Relaxed surfaces of Mn2Ge (P63/mmc)

Miller indices refer to the conventional cell with roughly a = 4.2 Å, c = 5.1 Å. A slab's termination, or an adsorbate's site, needn't be the most stable one. Unless it was free, the lattice is the bulk crystal's, which may come from another functional.

A (11-20) slab (12 Ge and 24 Mn atoms), relaxed in r2SCAN:
36
Lattice="5.3376 0 0 0 7.5367 0 0 0 25.0312" pbc="T T F"
Mn 4.003 2.04 6.927
Mn 1.334 4.294 6.936
Ge 4.003 4.634 6.939
Ge 1.334 1.685 6.997
Mn 0.009 6.892 7.221
Mn 2.66 6.892 7.221
Ge 4.003 0.665 9.233
Mn 2.689 3.115 9.224
Mn 5.317 3.115 9.224
Ge 1.334 5.599 9.247
Mn 1.334 0.608 9.34
Mn 4.003 5.633 9.344
Mn 4.003 1.86 11.405
Mn 1.334 4.394 11.445
Ge 1.334 1.916 11.455
Ge 4.003 4.367 11.468
Mn 2.684 6.88 11.467
Mn 5.322 6.88 11.467
Mn 1.334 0.626 13.604
Ge 4.003 0.598 13.581
Mn 2.684 3.111 13.582
Mn 5.322 3.111 13.582
Mn 4.003 5.629 13.644
Ge 1.334 5.684 13.594
Mn 4.003 1.865 15.705
Mn 1.334 4.376 15.709
Ge 1.334 1.83 15.801
Ge 4.003 4.433 15.816
Mn 2.689 6.883 15.825
Mn 5.317 6.883 15.825
Mn 0.009 3.122 17.827
Mn 2.66 3.122 17.827
Mn 1.334 0.524 18.112
Ge 4.003 0.864 18.108
Ge 1.334 5.451 18.053
Mn 4.003 5.806 18.121

A (0001) slab (8 Ge and 16 Mn atoms), relaxed in r2SCAN with the first 12 atoms held:
24
Lattice="4.3005 0 0 0 7.5367 0 0 0 23.636" pbc="T T F"
Ge 2.15 1.228 9.809
Mn 0 2.507 9.809
Ge 0 4.996 9.809
Mn 2.15 6.275 9.809
Mn 0 0.017 11.158
Mn 2.15 3.785 11.158
Mn 2.15 1.259 12.478
Ge 0 2.51 12.478
Mn 0 5.028 12.478
Ge 2.15 6.278 12.478
Mn 0 0.017 13.797
Mn 2.15 3.785 13.797
Mn 2.15 1.471 7.171
Ge 0 2.708 7.195
Mn 0 5.239 7.171
Ge 2.15 6.477 7.195
Mn 0 0.132 8.339
Mn 2.15 3.9 8.339
Mn 0 2.546 15.064
Mn 2.15 6.314 15.064
Ge 2.15 1.26 15.567
Ge 0 5.029 15.567
Mn 0 0.031 16.448
Mn 2.15 3.799 16.448

A (10-12) slab (12 Ge and 24 Mn atoms, net moment 1.4 μB), relaxed in r2SCAN with the first 12 atoms held:
36
Lattice="4.3005 0 0 0 9.2353 0 0 0 25.9104" pbc="T T F"
Ge 2.15 1.286 11.496
Mn 0 5.902 11.497
Mn 0 3.09 11.835
Mn 2.15 7.725 11.86
Mn 0 0.266 12.218
Ge 2.15 4.858 12.237
Mn 2.15 2.827 13.675
Ge 0 7.446 13.674
Mn 2.15 0.014 14.013
Mn 0 4.65 14.038
Ge 0 1.783 14.415
Mn 2.15 6.426 14.396
Ge 2.15 7.41 7.13
Mn 0 3.023 7.213
Mn 0 9.15 7.389
Mn 2.15 4.624 7.489
Ge 2.15 1.78 7.718
Mn 0 6.448 7.865
Ge 0 4.418 9.341
Mn 2.15 9.027 9.306
Mn 0 1.547 9.642
Mn 2.15 6.189 9.668
Mn 2.15 3.315 10.001
Ge 0 7.942 10.051
Ge 2.15 4.352 15.828
Mn 0 9.062 15.973
Mn 2.15 1.62 16.193
Mn 0 6.159 16.166
Mn 0 3.349 16.575
Ge 2.15 7.889 16.626
Mn 2.15 5.833 18.003
Ge 0 1.45 18.282
Mn 2.15 3.143 18.412
Mn 0 7.641 18.376
Mn 2.15 0.255 18.594
Ge 0 4.883 18.776

A (10-10) slab (16 Ge and 32 Mn atoms, net moment 0.7 μB), relaxed in r2SCAN with the first 20 atoms held:
48
Lattice="5.3376 0 0 0 8.601 0 0 0 29.3561" pbc="T T F"
Ge 1.334 0 12.19
Mn 4.003 0 12.159
Ge 1.334 4.3 12.19
Mn 4.003 4.3 12.159
Mn 2.684 2.15 13.401
Mn 5.322 2.15 13.401
Mn 2.684 6.451 13.401
Mn 5.322 6.451 13.401
Mn 1.334 0 14.679
Ge 4.003 0 14.677
Mn 1.334 4.3 14.679
Ge 4.003 4.3 14.677
Mn 4.003 2.15 15.927
Mn 4.003 6.451 15.927
Ge 1.334 2.15 15.959
Ge 1.334 6.451 15.959
Mn 2.684 0 17.17
Mn 5.322 0 17.17
Mn 2.684 4.3 17.17
Mn 5.322 4.3 17.17
Mn 1.334 0 7.308
Ge 4.003 0 7.298
Mn 4.003 2.332 8.163
Mn 4.003 6.269 8.163
Ge 1.334 2.38 8.36
Ge 1.334 6.221 8.36
Mn 0.009 0 9.697
Mn 2.66 0 9.697
Mn 2.675 4.3 9.672
Mn 5.331 4.3 9.672
Ge 4.003 2.15 10.82
Ge 4.003 6.451 10.82
Mn 1.334 2.156 10.911
Mn 1.334 6.445 10.911
Mn 1.334 1.978 18.501
Ge 4.003 2.046 18.472
Mn 1.334 6.623 18.501
Ge 4.003 6.555 18.472
Mn 4.003 4.3 19.535
Ge 1.334 4.3 19.619
Mn 4.003 0 19.921
Ge 1.334 0 20.456
Mn 2.69 2.241 20.954
Mn 5.316 2.241 20.954
Mn 2.69 6.36 20.954
Mn 5.316 6.36 20.954
Mn 1.334 4.3 22.233
Ge 4.003 4.3 22.188
